Relaxed structures: P-62m SrP(10-10) on Fm-3m BaO(100)

2 cells of SrP(10-10) on 6 of BaO(100), with [1-210] along [011]; the film is strained by −2.9% and −3.1% in the plane and +2.5% along its normal. The learned potential PET-MAD placed the film on the substrate, for up to three pairs of terminations. DFT then relaxed up to 6 Å on each side of the interface, with the rest of the substrate held and the rest of the film rigid, and the same atoms of each slab alone.

The interface (42 Ba, 42 O, 48 P and 48 Sr atoms), relaxed in r2SCAN+rVV10:
180
Lattice="7.8013 0 0 0 11.702 0 0 0 60.48" pbc="T T F"
Ba -0.001 3.9 7.236
Ba 3.9 3.9 7.236
Ba -0.001 7.8 7.236
Ba 3.9 7.8 7.236
Ba -0.001 11.701 7.236
Ba 3.9 11.701 7.236
O 1.946 1.942 7.374
O 5.846 1.942 7.374
O 1.946 5.843 7.374
O 5.846 5.843 7.374
O 1.946 9.743 7.374
O 5.846 9.743 7.374
O 3.893 0.004 9.907
O 7.794 0.004 9.907
O 3.893 3.905 9.907
O 7.794 3.905 9.907
O 3.893 7.806 9.907
O 7.794 7.806 9.907
Ba 1.953 1.954 9.965
Ba 5.854 1.954 9.965
Ba 1.953 5.855 9.965
Ba 5.854 5.855 9.965
Ba 1.953 9.755 9.965
Ba 5.854 9.755 9.965
Ba 0 0 12.745
Ba 3.901 0 12.745
O 1.95 1.95 12.745
O 5.851 1.95 12.745
Ba 0 3.901 12.745
Ba 3.901 3.901 12.745
O 1.95 5.851 12.745
O 5.851 5.851 12.745
Ba 0 7.801 12.745
Ba 3.901 7.801 12.745
O 1.95 9.752 12.745
O 5.851 9.752 12.745
O 0 0 15.504
O 3.901 0 15.504
Ba 1.95 1.95 15.504
Ba 5.851 1.95 15.504
O 0 3.901 15.504
O 3.901 3.901 15.504
Ba 1.95 5.851 15.504
Ba 5.851 5.851 15.504
O 0 7.801 15.504
O 3.901 7.801 15.504
Ba 1.95 9.752 15.504
Ba 5.851 9.752 15.504
Ba 0 0 18.262
Ba 3.901 0 18.262
O 1.95 1.95 18.262
O 5.851 1.95 18.262
Ba 0 3.901 18.262
Ba 3.901 3.901 18.262
O 1.95 5.851 18.262
O 5.851 5.851 18.262
Ba 0 7.801 18.262
Ba 3.901 7.801 18.262
O 1.95 9.752 18.262
O 5.851 9.752 18.262
Ba 1.969 1.962 20.91
O 0.116 3.928 20.868
O 3.783 7.821 20.939
Ba 5.965 1.953 20.99
Ba 5.82 5.811 21.02
Ba 1.914 5.855 20.977
Ba 5.812 9.698 20.988
O 3.865 -0.001 21.105
O 0.139 0.053 21.128
O 3.81 3.867 21.149
Ba 1.974 9.724 21.179
O 0.017 7.766 21.265
O 6.147 10.054 23.441
O 5.851 2.095 23.451
O 5.482 5.894 23.465
Ba 4.024 3.723 23.775
Ba 0.083 0.079 23.852
Ba 7.264 7.851 23.934
Ba 4.276 11.641 23.882
Ba 3.58 7.436 24.362
O 2.16 10.01 24.435
Ba 7.336 4.095 24.615
O 1.492 2.577 25.301
O 1.49 6.121 25.269
Sr 2.684 4.278 26.788
P 5.377 8.286 26.845
Sr 2.951 10.16 26.789
P 5.453 0.316 26.899
P 5.361 2.609 26.919
P 5.343 6.002 26.917
Sr 0.369 1.518 27.188
Sr 0.34 7.071 27.209
Sr 6.463 10.16 29.206
Sr 3.953 1.391 29.29
Sr 6.415 4.291 29.33
Sr 3.941 7.201 29.298
P 1.508 9.03 29.267
P 1.516 11.268 29.279
P 1.48 3.189 29.399
P 1.478 5.411 29.392
Sr 0.326 1.361 31.515
Sr 0.324 7.251 31.514
P 5.407 0.221 31.701
P 5.36 2.522 31.698
P 5.407 6.072 31.701
P 5.36 8.373 31.698
Sr 2.865 4.304 31.878
Sr 2.865 10.155 31.878
Sr 6.766 4.303 33.894
Sr 6.766 10.154 33.894
P 1.507 0.219 34.074
P 1.461 2.519 34.077
P 1.507 6.07 34.074
P 1.461 8.37 34.077
Sr 4.235 1.384 34.27
Sr 4.235 7.235 34.27
Sr 0.033 1.347 36.463
P 5.446 3.18 36.463
Sr 2.575 4.278 36.462
P 5.37 5.421 36.463
Sr 0.033 7.198 36.463
P 5.446 9.031 36.463
Sr 2.575 10.129 36.462
P 5.37 11.272 36.463
Sr 4.235 1.382 38.657
Sr 4.235 7.233 38.657
P 1.46 2.522 38.849
P 1.46 8.373 38.849
P 1.507 0.221 38.852
P 1.507 6.072 38.852
Sr 6.766 4.304 39.029
Sr 6.766 10.155 39.029
Sr 2.866 4.303 41.044
Sr 2.866 10.154 41.044
P 5.408 0.219 41.224
P 5.362 2.519 41.228
P 5.408 6.07 41.224
P 5.362 8.37 41.228
Sr 0.335 1.384 41.42
Sr 0.335 7.235 41.42
Sr 3.934 1.347 43.614
P 1.545 3.18 43.613
Sr 6.475 4.278 43.613
P 1.47 5.421 43.614
Sr 3.934 7.198 43.614
P 1.545 9.031 43.613
Sr 6.475 10.129 43.613
P 1.47 11.272 43.614
Sr 0.334 1.382 45.808
Sr 0.334 7.233 45.808
P 5.407 0.221 46.002
P 5.36 2.522 45.999
P 5.407 6.072 46.002
P 5.36 8.373 45.999
Sr 2.865 4.304 46.179
Sr 2.865 10.155 46.179
Sr 6.766 4.303 48.195
Sr 6.766 10.154 48.195
P 1.507 0.219 48.375
P 1.461 2.519 48.379
P 1.507 6.07 48.375
P 1.461 8.37 48.379
Sr 4.235 1.384 48.571
Sr 4.235 7.235 48.571
Sr 0.016 1.369 50.708
Sr 0.016 7.22 50.708
P 5.402 3.178 50.834
Sr 2.561 4.296 50.767
P 5.403 5.421 50.834
P 5.402 9.029 50.834
Sr 2.561 10.147 50.767
P 5.403 11.272 50.834
P 1.479 0.255 53.04
Sr 4.119 1.373 52.958
P 1.476 2.477 53.048
P 1.479 6.106 53.04
Sr 4.119 7.224 52.958
P 1.476 8.328 53.048
Sr 7.061 4.294 53.247
Sr 7.061 10.145 53.247

The strained slab of P-62m SrP(10-10) alone (48 P and 48 Sr atoms), relaxed in r2SCAN+rVV10:
96
Lattice="7.8013 0 0 0 11.702 0 0 0 40.32" pbc="T T F"
Sr 3.118 4.306 6.966
Sr 3.118 10.156 6.966
P 5.335 0.254 7.133
P 5.328 2.497 7.125
P 5.335 6.105 7.133
P 5.328 8.348 7.125
Sr 0.152 1.382 7.295
Sr 0.152 7.233 7.295
P 1.462 3.191 9.362
Sr 6.41 4.305 9.42
P 1.463 5.425 9.363
P 1.462 9.042 9.362
Sr 6.41 10.156 9.42
P 1.463 11.276 9.363
Sr 3.883 1.378 9.479
Sr 3.883 7.229 9.479
Sr 0.294 1.389 11.614
Sr 0.294 7.24 11.614
P 5.374 0.23 11.826
P 5.327 2.531 11.823
P 5.374 6.081 11.826
P 5.327 8.382 11.823
Sr 2.832 4.314 12.003
Sr 2.832 10.165 12.003
Sr 6.733 4.313 14.019
Sr 6.733 10.164 14.019
P 1.474 0.229 14.198
P 1.427 2.529 14.202
P 1.474 6.08 14.198
P 1.427 8.38 14.202
Sr 4.202 1.393 14.395
Sr 4.202 7.244 14.395
Sr 0 1.356 16.588
P 5.413 3.19 16.588
Sr 2.541 4.287 16.587
P 5.337 5.431 16.588
Sr 0 7.207 16.588
P 5.413 9.041 16.588
Sr 2.541 10.138 16.587
P 5.337 11.282 16.588
Sr 4.201 1.392 18.782
Sr 4.201 7.243 18.782
P 1.473 0.23 18.977
P 1.426 2.531 18.974
P 1.473 6.081 18.977
P 1.426 8.382 18.974
Sr 6.733 4.314 19.154
Sr 6.733 10.165 19.154
Sr 2.832 4.313 21.169
Sr 2.832 10.164 21.169
P 5.375 0.229 21.349
P 5.375 6.08 21.349
P 5.328 2.529 21.353
P 5.328 8.38 21.353
Sr 0.301 1.393 21.545
Sr 0.301 7.244 21.545
Sr 3.901 1.356 23.738
P 1.512 3.19 23.738
Sr 6.442 4.287 23.738
P 1.436 5.431 23.739
Sr 3.901 7.207 23.738
P 1.512 9.041 23.738
Sr 6.442 10.138 23.738
P 1.436 11.282 23.739
Sr 0.301 1.392 25.933
Sr 0.301 7.243 25.933
P 5.374 0.23 26.127
P 5.327 2.531 26.124
P 5.374 6.081 26.127
P 5.327 8.382 26.124
Sr 2.832 4.314 26.304
Sr 2.832 10.165 26.304
Sr 6.733 4.313 28.32
Sr 6.733 10.164 28.32
P 1.474 0.229 28.5
P 1.427 2.529 28.503
P 1.474 6.08 28.5
P 1.427 8.38 28.503
Sr 4.202 1.393 28.696
Sr 4.202 7.244 28.696
Sr 7.783 1.378 30.833
Sr 7.783 7.229 30.833
Sr 2.528 4.306 30.892
Sr 2.528 10.156 30.892
P 5.368 3.188 30.958
P 5.369 5.43 30.959
P 5.368 9.039 30.958
P 5.369 11.281 30.959
Sr 4.086 1.382 33.083
Sr 4.086 7.233 33.083
P 1.446 0.264 33.165
P 1.443 2.487 33.173
P 1.446 6.115 33.165
P 1.443 8.338 33.173
Sr 7.028 4.303 33.372
Sr 7.028 10.154 33.372
